Relaxed structures from a DFT study of an N dangling bond (backed by two Si) near the interface of Si3N4 on Si(001)

They can include metastable forms and reference structures, such as a clean host or a free molecule. Learned potentials proposed many of the starting structures, and made any amorphous part.

A reaction's end (H19N72Si163, net moment 1 μB), relaxed in r2SCAN:
254
Lattice="11.5491 0 0 0 11.5491 0 0.5542 0.4135 28.1478" pbc="T T T"
N 6.868 3.528 0.032
Si 6.56 8.943 0.025
N 11.41 5.017 0.103
N 6.562 10.633 0.127
H 0.104 5.988 0.261
N 4.039 3.925 0.466
N 4.16 0.222 0.577
Si 9.718 0.443 0.799
Si 9.917 4.551 0.956
Si 9.715 8.463 0.962
Si 2.481 3.449 1.136
Si 5.643 3.793 1.208
Si 2.552 11.517 1.234
Si 2.816 7.719 1.329
Si 5.649 11.407 1.408
Si 5.214 7.829 1.539
Si 9.965 2.363 2.217
Si 2.127 5.657 2.347
Si 9.764 6.38 2.373
Si 5.884 5.803 2.506
Si 9.633 10.189 2.495
Si 5.995 1.912 2.577
Si 2.165 9.631 2.58
Si 2.269 1.803 2.709
Si 5.717 9.668 2.93
Si 8.037 2.156 3.727
Si 0.182 6.046 3.698
Si 0.202 2.142 3.788
Si 7.873 6.043 3.771
Si 0.1 9.876 3.771
Si 3.968 5.765 3.89
Si 7.822 9.844 3.958
Si 4.149 1.926 4.056
Si 3.842 9.732 4.222
Si 0.182 4.104 5.117
Si 7.93 4.074 5.122
Si 0.167 7.917 5.148
Si 0.165 0.219 5.199
Si 7.896 0.266 5.232
Si 7.854 7.879 5.247
Si 4.049 3.922 5.308
Si 3.955 7.693 5.324
Si 4.008 0.117 5.499
Si 9.829 4.053 6.523
Si 9.81 0.175 6.607
Si 2.065 4.026 6.569
Si 6.024 4.026 6.568
Si 2.023 7.845 6.617
Si 5.934 7.834 6.607
Si 9.81 7.855 6.559
Si 2.014 0.199 6.693
Si 6.015 0.181 6.69
Si 9.814 2.145 7.925
Si 9.814 5.944 7.944
Si 2.042 2.149 7.994
Si 5.98 2.14 7.988
Si 2.058 5.928 7.966
Si 5.97 5.925 7.968
Si 2.071 9.766 7.982
Si 5.977 9.752 7.982
Si 9.81 9.766 7.959
Si 7.913 2.146 9.326
Si 4.012 2.152 9.302
Si 7.892 5.945 9.322
Si 11.713 5.931 9.345
Si 4.012 5.954 9.294
Si 7.889 9.735 9.348
Si 4.025 9.77 9.312
Si 11.689 2.148 9.357
Si 11.718 9.742 9.36
Si 4.024 0.182 10.6
Si 7.896 0.179 10.613
Si 11.722 0.174 10.635
Si 4.003 4.067 10.688
Si 7.883 4.06 10.725
Si 11.72 4.058 10.749
Si 4.02 7.844 10.706
Si 7.878 7.816 10.749
Si 11.732 7.817 10.755
Si 5.955 0.223 11.933
Si 2.112 0.199 11.962
Si 9.804 11.671 11.979
Si 2.116 4.079 12.103
Si 5.919 4.086 12.054
Si 9.802 4.072 12.103
Si 2.125 7.824 12.129
Si 5.923 7.824 12.108
Si 9.803 7.781 12.12
Si 5.89 2.127 13.324
Si 9.811 2.059 13.28
Si 2.075 9.851 13.335
Si 5.983 9.865 13.281
Si 2.156 2.099 13.352
Si 9.803 9.759 13.364
Si 2.149 5.928 13.611
Si 5.891 5.913 13.573
Si 9.809 5.917 13.606
Si 7.858 2.034 14.553
Si 11.744 2.02 14.6
Si 4.05 10.009 14.578
Si 7.865 9.741 14.688
Si 11.716 9.775 14.73
Si 4.031 2.198 14.802
Si 7.82 5.847 14.94
Si 11.774 5.917 14.999
Si 4.036 5.913 15.129
Si 7.857 11.723 15.931
Si 4.129 8.208 15.979
Si 11.633 11.729 16.031
Si 4.014 0.273 16.115
Si 7.891 3.749 16.111
Si 11.74 3.784 16.1
Si 7.791 7.873 16.158
Si 11.847 7.973 16.259
Si 4.033 3.8 16.596
H 9.654 9.811 17.1
Si 9.68 0.692 17.31
Si 9.832 3.165 17.319
Si 9.752 8.327 17.325
Si 2.375 8.675 17.413
Si 6.021 11.705 17.4
Si 1.997 11.788 17.411
Si 5.914 8.526 17.473
Si 6.213 3.199 17.698
Si 1.84 3.316 17.739
N 6.07 10.132 18.171
N 2.107 10.245 18.261
N 6.257 1.533 18.456
N 1.645 1.643 18.478
H 8.404 6.073 18.629
N 2.792 7.43 18.558
N 5.664 7.385 18.749
N 9.893 4.035 18.859
N 1.382 4.538 18.934
H 6.435 6.734 18.87
H 11.606 7.175 18.904
H 6.747 10.101 18.943
N 6.652 4.3 18.985
Si 8.322 4.778 19.364
Si 4.202 6.817 19.426
Si 9.923 11.184 19.435
N 4.051 5.088 19.463
N 11.129 9.915 19.456
Si 1.374 7.322 19.552
Si 9.822 8.74 19.632
Si 11.375 4.268 19.757
Si 1.243 10.151 19.805
Si 0.798 1.385 20.061
N 8.747 10.099 20.144
N 10.682 0.916 20.21
Si 6.443 1.664 20.248
Si 5.407 4.264 20.222
Si 2.503 4.881 20.277
H 10.039 1.69 20.38
N 1.64 8.73 20.555
N 7.834 2.439 20.669
N 5.086 2.672 20.696
N 0.569 2.952 20.662
N 1.777 6.329 20.826
N 1.593 11.538 20.813
H 3.985 10.218 20.898
N 8.402 5.107 21.05
N 9.316 7.784 20.998
H 6.115 8.593 21.109
N 4.181 7.172 21.199
N 10.98 5.088 21.27
N 5.92 0.507 21.499
Si 2.602 7.729 21.539
Si 8.345 9.222 21.614
N 5.793 5.079 21.695
H 6.575 5.722 21.66
Si 9.616 6.164 21.693
Si 8.324 3.535 21.799
N 3.106 4.37 21.831
N 6.62 9.199 21.756
N 3.956 10.339 21.913
Si 11.276 3.505 22.038
Si 4.878 1.77 22.148
Si 4.304 5.693 22.222
Si 2.65 11.46 22.242
N 9.821 2.784 22.323
Si 5.678 10.546 22.301
N 3.164 1.558 22.382
H 11.611 8.771 22.492
Si 2.514 3.097 22.842
H 11.031 11.582 22.805
N 11.317 7.983 23.058
N 2.417 8.066 23.128
N 0.833 3.044 23.221
N 8.967 9.548 23.243
N 9.3 6.435 23.419
N 8.014 3.834 23.595
N 8.226 0.95 23.846
N 5.439 2.022 23.814
Si 9.089 2.448 23.82
Si 9.823 8.093 23.829
N 2.096 10.828 23.823
N 10.899 11.517 23.814
N 4.216 5.943 23.927
Si 1.106 7.421 23.938
N 6.05 10.813 24.012
N 1.352 5.779 24.101
Si 9.229 11.097 24.172
H 4.435 7.909 24.268
Si 2.671 9.237 24.324
Si 6.595 0.879 24.427
N 3.084 3.519 24.386
Si 8.381 5.31 24.419
H 0.587 5.261 24.523
Si 2.824 5.192 24.744
N 4.301 8.813 24.714
Si 11.968 2.734 24.829
Si 0.798 11.532 24.777
N 7.039 6.294 24.868
N 10.257 2.519 25.02
Si 5.499 5.623 25.013
Si 4.472 2.784 25.062
N 1.41 8.42 25.339
Si 5.558 9.766 25.291
N 1.279 1.481 25.541
N 10.103 8.394 25.561
N 5.245 4.124 25.795
N 11.928 4.066 25.912
N 8.817 10.841 25.857
N 9.087 4.874 25.979
N 6.58 1.002 26.186
Si 10.276 3.71 26.212
N 11.89 10.705 26.154
N 3.924 1.721 26.316
N 6.989 8.834 26.286
Si 11.667 9.026 26.262
Si 8.827 9.227 26.348
Si 6.776 7.064 26.425
N 2.812 5.324 26.49
N 4.761 10.567 26.542
N 5.202 6.505 26.573
Si 2.304 1.71 26.932
Si 5.041 0.629 26.995
H 4.024 10.038 26.989
Si 8.004 11.935 27.023
Si 4.444 5.051 27.065
Si 1.41 4.562 27.153
H 10.197 3.246 27.599
Si 8.581 5.078 27.646
N 7.793 6.579 27.682
Si 12.004 11.063 27.826
N 9.033 1.312 27.919
N 2.055 3.171 27.942
H 2.983 8.315 28.048
N 11.611 9.237 28.038
N 2.038 11.878 28
H 7.754 2.972 28.115
H 8.398 7.306 28.053
N 8.846 8.999 28.063

A reaction's end (H19N72Si163, net moment 1 μB), relaxed in r2SCAN:
254
Lattice="11.5491 0 0 0 11.5491 0 0.5542 0.4135 28.1478" pbc="T T T"
N 6.866 3.529 0.033
Si 6.559 8.946 0.03
N 11.409 5.02 0.102
N 6.561 10.635 0.123
H 0.102 5.991 0.26
N 4.039 3.926 0.468
N 4.159 0.217 0.572
Si 9.715 0.453 0.793
Si 9.923 4.556 0.974
Si 9.715 8.469 0.965
Si 2.481 3.451 1.142
Si 5.642 3.796 1.212
Si 2.551 11.515 1.234
Si 2.814 7.722 1.328
Si 5.648 11.41 1.407
Si 5.211 7.834 1.541
Si 9.965 2.367 2.219
Si 2.125 5.661 2.346
Si 9.768 6.39 2.377
Si 5.883 5.808 2.507
Si 9.63 10.202 2.487
Si 5.993 1.915 2.578
Si 2.163 9.634 2.579
Si 2.268 1.802 2.708
Si 5.716 9.675 2.929
Si 8.036 2.161 3.727
Si 0.183 6.055 3.701
Si 0.201 2.147 3.789
Si 7.872 6.051 3.771
Si 0.097 9.884 3.768
Si 3.966 5.772 3.889
Si 7.823 9.85 3.955
Si 4.147 1.93 4.056
Si 3.84 9.737 4.221
Si 0.18 4.11 5.114
Si 7.928 4.08 5.12
Si 0.165 7.927 5.145
Si 0.163 0.225 5.198
Si 7.893 0.272 5.23
Si 7.852 7.887 5.244
Si 4.046 3.928 5.305
Si 3.952 7.7 5.322
Si 4.005 0.122 5.498
Si 9.827 4.061 6.521
Si 9.808 0.182 6.605
Si 2.062 4.035 6.566
Si 6.021 4.034 6.564
Si 5.931 7.842 6.603
Si 2.02 7.854 6.614
Si 9.808 7.863 6.556
Si 2.011 0.207 6.691
Si 6.013 0.188 6.688
Si 9.811 2.153 7.923
Si 9.812 5.953 7.941
Si 5.976 2.149 7.984
Si 2.038 2.158 7.989
Si 2.055 5.939 7.961
Si 5.967 5.934 7.963
Si 2.068 9.774 7.979
Si 5.972 9.759 7.979
Si 9.806 9.773 7.956
Si 4.008 2.163 9.296
Si 7.908 2.155 9.322
Si 11.711 5.941 9.34
Si 4.008 5.964 9.287
Si 7.888 5.954 9.317
Si 7.885 9.743 9.345
Si 4.019 9.779 9.309
Si 11.687 2.157 9.354
Si 11.715 9.751 9.356
Si 4.017 0.193 10.593
Si 7.888 0.187 10.608
Si 11.72 0.182 10.63
Si 4 4.078 10.682
Si 7.88 4.069 10.719
Si 11.719 4.07 10.744
Si 7.872 7.825 10.745
Si 4.016 7.852 10.7
Si 11.73 7.827 10.751
Si 5.944 0.231 11.925
Si 2.109 0.208 11.961
Si 5.915 4.098 12.047
Si 9.799 11.682 11.969
Si 2.115 4.088 12.098
Si 9.8 4.086 12.094
Si 2.123 7.832 12.126
Si 5.917 7.832 12.104
Si 9.798 7.792 12.114
Si 2.149 2.11 13.349
Si 5.88 2.137 13.312
Si 9.811 2.072 13.264
Si 2.081 9.858 13.332
Si 5.973 9.876 13.273
Si 9.796 9.771 13.355
Si 2.15 5.936 13.607
Si 5.889 5.921 13.57
Si 9.803 5.93 13.6
Si 7.854 2.051 14.525
Si 11.734 2.033 14.595
Si 4.053 9.999 14.595
Si 7.853 9.749 14.676
Si 11.715 9.783 14.713
Si 4.023 2.2 14.795
Si 7.816 5.879 14.94
Si 11.77 5.931 14.99
Si 4.034 5.931 15.129
Si 7.863 11.741 15.897
Si 4.167 8.205 16.004
Si 11.647 11.733 16.016
Si 4.024 0.28 16.116
Si 7.869 3.764 16.082
Si 11.722 3.798 16.1
Si 7.766 7.906 16.159
Si 11.856 7.987 16.239
Si 4 3.811 16.581
H 9.669 9.842 17.076
Si 9.686 0.686 17.28
Si 9.8 3.159 17.285
Si 9.755 8.356 17.283
Si 2.386 8.662 17.415
Si 6.047 11.711 17.383
Si 2.004 11.784 17.407
Si 6.173 3.213 17.647
Si 5.914 8.502 17.597
Si 1.814 3.312 17.739
N 6.133 10.165 18.157
N 2.118 10.243 18.256
N 6.284 1.548 18.445
N 1.631 1.638 18.478
H 8.489 6.298 18.517
N 2.749 7.405 18.55
H 7.761 6.399 18.667
N 9.816 3.978 18.878
N 6.641 4.285 18.948
N 1.341 4.521 18.942
H 11.563 7.193 18.924
N 5.671 7.485 18.873
H 6.785 10.145 18.95
N 4.023 5.117 19.434
Si 4.251 6.872 19.411
N 11.142 9.9 19.43
Si 9.934 11.158 19.401
Si 1.35 7.326 19.546
Si 9.834 8.717 19.603
Si 8.222 4.074 19.666
Si 11.339 4.242 19.762
Si 1.253 10.144 19.796
Si 0.789 1.366 20.055
N 8.763 10.082 20.122
N 10.674 0.876 20.219
Si 6.421 1.696 20.213
Si 5.371 4.315 20.177
Si 2.488 4.91 20.259
H 10.052 1.659 20.394
N 7.838 2.611 20.612
N 1.636 8.73 20.558
N 5.108 2.71 20.698
N 0.515 2.921 20.663
N 1.725 6.325 20.828
N 1.597 11.533 20.808
H 3.985 10.178 20.893
N 9.32 7.764 20.981
H 6.17 8.694 20.952
N 8.398 5.04 21.087
N 4.145 7.156 21.215
N 10.953 5.059 21.271
N 5.995 0.562 21.497
Si 2.574 7.705 21.537
H 6.486 5.829 21.565
Si 8.355 9.211 21.588
N 5.792 5.097 21.669
Si 9.596 6.146 21.672
N 6.63 9.217 21.706
N 3.091 4.372 21.814
N 3.994 10.388 21.892
Si 11.253 3.482 22.045
Si 8.303 3.582 21.989
Si 4.887 1.795 22.145
Si 4.291 5.698 22.212
Si 2.662 11.469 22.229
Si 5.71 10.565 22.272
N 3.175 1.57 22.364
N 9.79 2.769 22.383
H 11.599 8.745 22.473
Si 2.507 3.104 22.83
H 11.03 11.562 22.8
N 11.311 7.969 23.059
N 2.406 8.075 23.122
N 0.823 3.035 23.221
N 8.964 9.532 23.23
N 9.287 6.414 23.412
N 7.996 3.8 23.707
N 5.443 2.025 23.812
Si 9.817 8.078 23.824
N 2.102 10.836 23.81
N 10.895 11.516 23.809
N 8.226 0.936 23.855
Si 9.108 2.408 23.9
N 4.219 5.937 23.923
Si 1.105 7.425 23.941
N 6.059 10.811 23.991
N 1.356 5.782 24.1
H 4.439 7.92 24.23
Si 9.23 11.072 24.17
Si 2.671 9.242 24.315
Si 6.59 0.872 24.432
N 3.081 3.519 24.376
H 0.591 5.265 24.52
Si 8.391 5.321 24.469
Si 2.827 5.194 24.743
N 4.303 8.812 24.698
Si 11.985 2.736 24.84
Si 0.802 11.533 24.771
N 7.043 6.293 24.889
Si 5.495 5.63 25.017
N 10.277 2.501 25.076
Si 4.469 2.788 25.062
N 1.41 8.427 25.337
Si 5.559 9.765 25.275
N 1.293 1.478 25.538
N 10.099 8.387 25.555
N 5.244 4.127 25.794
N 11.945 4.073 25.909
N 8.816 10.831 25.854
N 9.115 4.884 26.009
N 11.888 10.709 26.147
N 6.58 0.998 26.182
Si 10.303 3.717 26.247
N 3.928 1.724 26.314
N 6.987 8.833 26.285
Si 11.665 9.029 26.26
Si 6.769 7.067 26.443
Si 8.824 9.218 26.35
N 2.816 5.326 26.489
N 4.759 10.57 26.521
N 5.196 6.508 26.577
Si 2.309 1.71 26.935
Si 5.041 0.627 26.993
H 4.03 10.034 26.974
Si 8.006 11.932 27.022
Si 4.444 5.051 27.068
Si 1.419 4.567 27.159
H 10.246 3.261 27.635
Si 8.586 5.083 27.674
N 7.79 6.58 27.695
Si 12.001 11.069 27.822
N 9.035 1.322 27.901
N 2.058 3.172 27.943
H 2.982 8.319 28.047
N 11.606 9.243 28.032
N 2.039 11.877 27.997
H 7.755 2.973 28.118
H 8.388 7.31 28.071
N 8.844 8.998 28.064

A reaction's end (H19N72Si163, net moment 1 μB), relaxed in r2SCAN:
254
Lattice="11.5491 0 0 0 11.5491 0 0.5542 0.4135 28.1478" pbc="T T T"
N 6.866 3.529 0.033
Si 6.559 8.946 0.03
N 11.408 5.02 0.101
N 6.561 10.635 0.123
H 0.103 5.991 0.26
N 4.038 3.926 0.468
N 4.158 0.217 0.572
Si 9.715 0.454 0.793
Si 9.922 4.556 0.974
Si 9.714 8.469 0.965
Si 2.481 3.451 1.143
Si 5.641 3.796 1.212
Si 2.551 11.515 1.234
Si 2.814 7.723 1.329
Si 5.648 11.41 1.407
Si 5.211 7.834 1.542
Si 9.965 2.367 2.219
Si 2.125 5.661 2.346
Si 9.768 6.39 2.376
Si 5.884 5.808 2.507
Si 9.63 10.202 2.486
Si 5.993 1.915 2.578
Si 2.163 9.634 2.58
Si 2.268 1.802 2.709
Si 5.716 9.675 2.93
Si 8.036 2.162 3.727
Si 0.183 6.056 3.7
Si 0.201 2.148 3.789
Si 7.873 6.052 3.771
Si 0.097 9.885 3.768
Si 3.967 5.773 3.889
Si 7.823 9.851 3.955
Si 4.147 1.931 4.056
Si 3.84 9.738 4.221
Si 0.181 4.111 5.114
Si 7.929 4.081 5.12
Si 0.166 7.928 5.145
Si 0.163 0.226 5.198
Si 7.894 0.272 5.23
Si 7.852 7.888 5.244
Si 4.047 3.929 5.305
Si 3.952 7.701 5.322
Si 4.005 0.123 5.498
Si 9.828 4.062 6.521
Si 9.808 0.183 6.605
Si 2.062 4.036 6.566
Si 6.021 4.035 6.564
Si 5.932 7.843 6.604
Si 2.02 7.855 6.614
Si 9.808 7.864 6.556
Si 2.012 0.208 6.691
Si 6.013 0.189 6.688
Si 9.812 2.154 7.923
Si 9.812 5.954 7.941
Si 2.039 2.159 7.989
Si 5.977 2.15 7.984
Si 2.055 5.94 7.961
Si 5.968 5.935 7.963
Si 2.068 9.775 7.979
Si 5.973 9.76 7.979
Si 9.806 9.774 7.956
Si 4.008 2.164 9.297
Si 7.909 2.156 9.322
Si 11.712 5.942 9.34
Si 4.009 5.965 9.287
Si 7.889 5.954 9.317
Si 7.885 9.744 9.345
Si 4.019 9.78 9.309
Si 11.687 2.158 9.354
Si 11.715 9.752 9.356
Si 4.017 0.194 10.593
Si 7.889 0.188 10.608
Si 11.72 0.183 10.63
Si 4.001 4.079 10.682
Si 7.881 4.071 10.719
Si 11.72 4.071 10.744
Si 7.873 7.826 10.745
Si 4.017 7.853 10.7
Si 11.73 7.828 10.751
Si 5.945 0.232 11.925
Si 2.109 0.209 11.961
Si 5.916 4.099 12.047
Si 9.799 11.683 11.969
Si 2.116 4.089 12.098
Si 9.8 4.087 12.094
Si 2.124 7.833 12.126
Si 5.918 7.833 12.104
Si 9.799 7.793 12.114
Si 2.149 2.111 13.349
Si 5.88 2.138 13.312
Si 9.811 2.072 13.264
Si 2.081 9.859 13.332
Si 5.973 9.877 13.273
Si 9.796 9.772 13.355
Si 2.15 5.937 13.607
Si 5.889 5.922 13.57
Si 9.803 5.93 13.6
Si 7.854 2.052 14.525
Si 11.735 2.033 14.595
Si 4.053 9.999 14.594
Si 7.854 9.75 14.676
Si 11.715 9.783 14.713
Si 4.024 2.201 14.795
Si 7.817 5.879 14.94
Si 11.77 5.932 14.99
Si 4.035 5.931 15.129
Si 7.863 11.742 15.897
Si 4.166 8.206 16.004
Si 11.647 11.733 16.016
Si 4.023 0.28 16.116
Si 7.869 3.765 16.082
Si 11.722 3.799 16.1
Si 7.766 7.906 16.159
Si 11.856 7.987 16.239
Si 4 3.812 16.581
H 9.669 9.842 17.075
Si 9.686 0.686 17.28
Si 9.8 3.159 17.285
Si 9.755 8.356 17.282
Si 2.386 8.662 17.415
Si 6.047 11.711 17.383
Si 2.004 11.784 17.407
Si 6.173 3.214 17.647
Si 5.913 8.502 17.597
Si 1.814 3.312 17.739
N 6.134 10.165 18.157
N 2.118 10.243 18.256
N 6.284 1.549 18.445
N 1.631 1.637 18.478
H 8.492 6.298 18.52
N 2.748 7.405 18.55
H 7.763 6.397 18.67
N 9.816 3.978 18.878
N 6.641 4.285 18.948
N 1.341 4.521 18.942
H 11.562 7.193 18.925
N 5.671 7.485 18.873
H 6.786 10.145 18.949
N 4.022 5.117 19.434
Si 4.25 6.872 19.411
N 11.142 9.9 19.43
Si 9.933 11.157 19.401
Si 1.349 7.326 19.546
Si 9.834 8.717 19.603
Si 8.222 4.074 19.666
Si 11.339 4.241 19.763
Si 1.253 10.144 19.795
Si 0.788 1.365 20.054
N 8.762 10.081 20.121
N 10.673 0.875 20.219
Si 6.421 1.696 20.213
Si 5.371 4.315 20.177
Si 2.487 4.91 20.259
H 10.052 1.657 20.396
N 7.838 2.611 20.612
N 1.636 8.73 20.558
N 5.108 2.71 20.698
N 0.515 2.92 20.663
N 1.724 6.325 20.828
N 1.597 11.533 20.808
H 3.985 10.177 20.894
N 9.32 7.764 20.981
H 6.169 8.694 20.953
N 8.398 5.04 21.087
N 4.144 7.156 21.215
N 10.953 5.058 21.271
N 5.995 0.561 21.497
Si 2.574 7.705 21.537
H 6.486 5.829 21.566
Si 8.355 9.211 21.588
N 5.792 5.097 21.669
Si 9.596 6.146 21.672
N 6.629 9.216 21.706
N 3.091 4.371 21.814
N 3.994 10.387 21.893
Si 11.252 3.481 22.045
Si 8.303 3.582 21.989
Si 4.887 1.795 22.145
Si 4.291 5.698 22.212
Si 2.662 11.469 22.229
Si 5.709 10.564 22.272
N 3.174 1.57 22.364
N 9.789 2.768 22.383
H 11.598 8.743 22.472
Si 2.507 3.104 22.83
H 11.03 11.561 22.8
N 11.31 7.968 23.059
N 2.405 8.075 23.122
N 0.823 3.035 23.221
N 8.963 9.532 23.23
N 9.286 6.413 23.412
N 7.995 3.8 23.707
N 5.442 2.025 23.812
Si 9.816 8.078 23.824
N 2.102 10.836 23.81
N 10.894 11.516 23.81
N 8.225 0.935 23.855
Si 9.107 2.407 23.9
N 4.219 5.936 23.923
Si 1.105 7.425 23.941
N 6.059 10.811 23.991
N 1.356 5.782 24.099
H 4.439 7.921 24.229
Si 9.229 11.072 24.171
Si 2.671 9.242 24.315
Si 6.589 0.872 24.432
N 3.081 3.519 24.376
H 0.59 5.265 24.519
Si 8.39 5.321 24.469
Si 2.826 5.194 24.743
N 4.302 8.812 24.698
Si 11.984 2.735 24.84
Si 0.801 11.532 24.771
N 7.042 6.293 24.889
Si 5.495 5.63 25.017
N 10.276 2.501 25.076
Si 4.468 2.788 25.062
N 1.41 8.427 25.337
Si 5.559 9.765 25.275
N 1.292 1.477 25.538
N 10.098 8.387 25.555
N 5.243 4.127 25.794
N 11.945 4.073 25.909
N 8.815 10.83 25.854
N 9.115 4.884 26.009
N 11.887 10.708 26.147
N 6.58 0.998 26.182
Si 10.302 3.717 26.247
N 3.927 1.724 26.314
N 6.987 8.833 26.285
Si 11.664 9.029 26.26
Si 6.769 7.067 26.443
Si 8.823 9.218 26.35
N 2.815 5.326 26.489
N 4.758 10.57 26.522
N 5.195 6.508 26.577
Si 2.309 1.71 26.936
Si 5.041 0.626 26.993
H 4.03 10.034 26.974
Si 8.005 11.932 27.022
Si 4.444 5.051 27.069
Si 1.418 4.566 27.159
H 10.247 3.261 27.635
Si 8.585 5.082 27.674
N 7.789 6.58 27.696
Si 12.001 11.068 27.822
N 9.034 1.322 27.902
N 2.057 3.172 27.943
H 2.982 8.318 28.048
N 11.605 9.242 28.032
N 2.039 11.877 27.997
H 7.754 2.973 28.118
H 8.388 7.309 28.071
N 8.843 8.998 28.064
